Relaxed structures: I-42m Cu2ZnGeS4(110) on Fm-3m Xe(110)

2 cells of Cu2ZnGeS4(110) on 3 of Xe(110), with [1-10] along [1-1-2]; the film is strained by +0.7% and +0.2% in the plane and −0.3% along its normal. The learned potential PET-MAD placed the film on the substrate, for up to three pairs of terminations. DFT then relaxed up to 6 Å on each side of the interface, with the rest of the substrate held and the rest of the film rigid, and the same atoms of each slab alone.

The interface (24 Cu, 12 Ge, 48 S, 27 Xe and 12 Zn atoms), relaxed in r2SCAN+rVV10:
123
Lattice="4.3282 6.1209 0 -8.6563 6.1209 0 0 0 56" pbc="T T F"
Xe -4.349 6.123 6.934
Xe -0.021 6.123 6.934
Xe 4.308 6.123 6.934
Xe -2.188 3.061 9.191
Xe 2.14 3.061 9.191
Xe -2.188 9.181 9.191
Xe -4.354 6.117 11.402
Xe -0.026 6.117 11.402
Xe 4.302 6.117 11.402
Xe -2.164 3.061 13.624
Xe 2.164 3.061 13.624
Xe -2.164 9.181 13.624
Xe 0 0 15.788
Xe -4.328 6.121 15.788
Xe 0 6.121 15.788
Xe -2.164 3.061 17.952
Xe 2.164 3.061 17.952
Xe -2.164 9.181 17.952
Xe 0.013 6.14 20.119
Xe -4.301 6.163 20.218
Xe 4.272 6.08 20.277
Xe -2.062 9.27 22.391
Xe -2.078 3.207 22.495
Xe -6.51 8.991 22.534
Xe 0.171 6.27 24.32
Xe -4.341 11.727 24.921
Xe -4.066 6.552 25.126
S 0.996 3.23 26.466
S -1.231 9.354 26.465
Cu -7.293 7.361 27.084
Cu -0.759 7.378 27.059
S -2.185 3.149 28.252
Ge 0.011 3.688 28.329
S -4.366 9.277 28.287
Ge -2.174 9.809 28.348
S -6.53 5.997 28.52
S -0.044 6 28.507
Zn -4.562 7.122 28.895
Zn 1.916 7.132 28.91
S 1.064 3.034 30.248
Cu -3.23 3.705 30.194
S -1.091 9.149 30.247
Cu -5.409 9.843 30.222
Cu -7.604 6.887 30.333
Cu -1.107 6.881 30.333
S -3.229 6.037 30.407
S 3.256 6.046 30.411
S -2.251 2.988 32.151
Zn -0.029 3.783 32.166
S -6.492 6.141 32.188
S -0.001 6.141 32.19
Ge -4.346 6.845 32.206
Ge 2.143 6.848 32.212
S -4.41 9.107 32.156
Zn -2.188 9.903 32.162
Cu -3.266 3.791 34.043
S -3.241 6.068 33.99
S 3.251 6.068 33.99
Cu -7.592 6.851 34.04
Cu -1.1 6.851 34.04
Cu -5.43 9.912 34.043
S 1.087 3.008 34.097
S -1.077 9.129 34.097
S -2.152 3.075 35.896
Ge -0.012 3.786 35.898
S -6.552 6.04 35.897
S -0.06 6.04 35.897
Zn -4.348 6.849 35.899
Zn 2.144 6.849 35.899
S -4.317 9.196 35.896
Ge -2.176 9.907 35.898
S 1.087 3.008 37.699
Cu -3.264 3.79 37.749
S -1.077 9.129 37.699
Cu -5.428 9.911 37.749
S -3.241 6.068 37.806
S 3.251 6.068 37.806
Cu -7.594 6.851 37.752
Cu -1.102 6.851 37.752
S -2.224 2.98 39.605
Zn -0.02 3.789 39.608
S -6.481 6.135 39.604
S 0.012 6.135 39.604
Ge -4.34 6.847 39.607
Ge 2.152 6.847 39.607
S -4.388 9.101 39.605
Zn -2.184 9.91 39.608
S -3.241 6.068 41.407
S 3.251 6.068 41.407
S 1.087 3.008 41.514
Cu -3.266 3.791 41.46
Cu -7.592 6.851 41.457
Cu -1.1 6.851 41.457
S -1.077 9.129 41.514
Cu -5.43 9.912 41.46
S -2.152 3.075 43.313
Ge -0.012 3.786 43.316
S -6.552 6.04 43.314
S -0.06 6.04 43.314
Zn -4.348 6.849 43.316
Zn 2.144 6.849 43.316
S -4.317 9.196 43.313
Ge -2.176 9.907 43.316
S 1.103 2.979 45.091
Cu -3.277 3.843 45.146
S -1.061 9.1 45.091
Cu -5.441 9.964 45.146
S -3.256 6.108 45.244
S 3.237 6.108 45.244
Cu -7.548 6.755 45.256
Cu -1.056 6.755 45.256
Zn -0.223 4.09 46.579
Zn -2.387 10.21 46.579
S -2.181 2.942 46.962
S -4.345 9.063 46.962
S -6.521 6.234 47.212
S -0.028 6.234 47.212
Ge -4.329 6.754 47.166
Ge 2.163 6.754 47.166
Cu -2.93 4.383 48.313
Cu -5.094 10.504 48.313
S -3.379 6.296 49.047
S 3.113 6.296 49.047

The strained slab of I-42m Cu2ZnGeS4(110) alone (24 Cu, 12 Ge, 48 S and 12 Zn atoms), relaxed in r2SCAN+rVV10:
96
Lattice="4.3282 6.1209 0 -8.6563 6.1209 0 0 0 35.84" pbc="T T F"
S 0.928 3.245 6.618
S -1.234 9.367 6.617
Cu -7.277 7.452 7.359
Cu -0.784 7.452 7.358
S -2.211 3.168 8.454
Ge -0.018 3.695 8.501
S -4.374 9.29 8.454
Ge -2.181 9.817 8.5
S -6.515 6.008 8.691
S -0.022 6.007 8.691
Zn -4.562 7.147 9.097
Zn 1.93 7.147 9.096
S 1.053 3.054 10.42
Cu -3.251 3.727 10.392
S -1.111 9.175 10.42
Cu -5.415 9.847 10.392
Cu -7.597 6.906 10.499
Cu -1.104 6.906 10.498
S -3.227 6.056 10.594
S 3.265 6.056 10.594
S -2.252 2.999 12.331
Zn -0.031 3.797 12.342
S -4.416 9.12 12.331
Zn -2.195 9.918 12.342
S -6.496 6.156 12.361
S -0.004 6.156 12.361
Ge -4.351 6.859 12.389
Ge 2.141 6.859 12.389
Cu -3.268 3.797 14.219
S -3.243 6.075 14.166
S 3.249 6.075 14.166
Cu -7.595 6.858 14.216
Cu -1.103 6.858 14.216
Cu -5.433 9.918 14.219
S 1.085 3.015 14.273
S -1.079 9.136 14.273
S -2.155 3.082 16.071
Ge -0.015 3.793 16.074
S -6.555 6.047 16.072
S -0.063 6.047 16.072
Zn -4.35 6.856 16.075
Zn 2.142 6.856 16.075
S -4.319 9.203 16.071
Ge -2.179 9.914 16.074
S 1.085 3.015 17.875
Cu -3.267 3.797 17.924
Cu -7.597 6.858 17.927
Cu -1.104 6.858 17.927
S -1.079 9.136 17.875
Cu -5.431 9.918 17.924
S -3.244 6.075 17.981
S 3.249 6.075 17.981
S -2.227 2.987 19.781
Zn -0.022 3.796 19.783
S -6.483 6.142 19.78
S 0.009 6.142 19.78
Ge -4.343 6.854 19.783
Ge 2.149 6.854 19.783
S -4.391 9.108 19.781
Zn -2.186 9.917 19.783
Cu -3.268 3.797 21.636
S -3.243 6.075 21.583
S 3.249 6.075 21.583
Cu -7.595 6.858 21.633
Cu -1.103 6.858 21.633
Cu -5.433 9.918 21.636
S 1.085 3.015 21.69
S -1.079 9.136 21.69
S -2.155 3.082 23.488
Ge -0.015 3.793 23.491
S -6.555 6.047 23.489
S -0.063 6.047 23.489
Zn -4.35 6.856 23.492
Zn 2.142 6.856 23.492
S -4.319 9.203 23.488
Ge -2.179 9.914 23.491
S 1.1 2.986 25.267
Cu -3.279 3.85 25.322
S -1.064 9.107 25.267
Cu -5.443 9.971 25.322
S -3.258 6.115 25.42
S 3.234 6.115 25.42
Cu -7.55 6.762 25.432
Cu -1.058 6.762 25.432
Zn -0.226 4.096 26.755
Zn -2.39 10.217 26.755
S -2.183 2.949 27.138
S -4.347 9.07 27.138
Ge -4.332 6.761 27.341
Ge 2.161 6.761 27.341
S -6.523 6.24 27.388
S -0.031 6.24 27.388
Cu -2.933 4.39 28.489
Cu -5.097 10.511 28.489
S -3.382 6.303 29.223
S 3.111 6.303 29.223
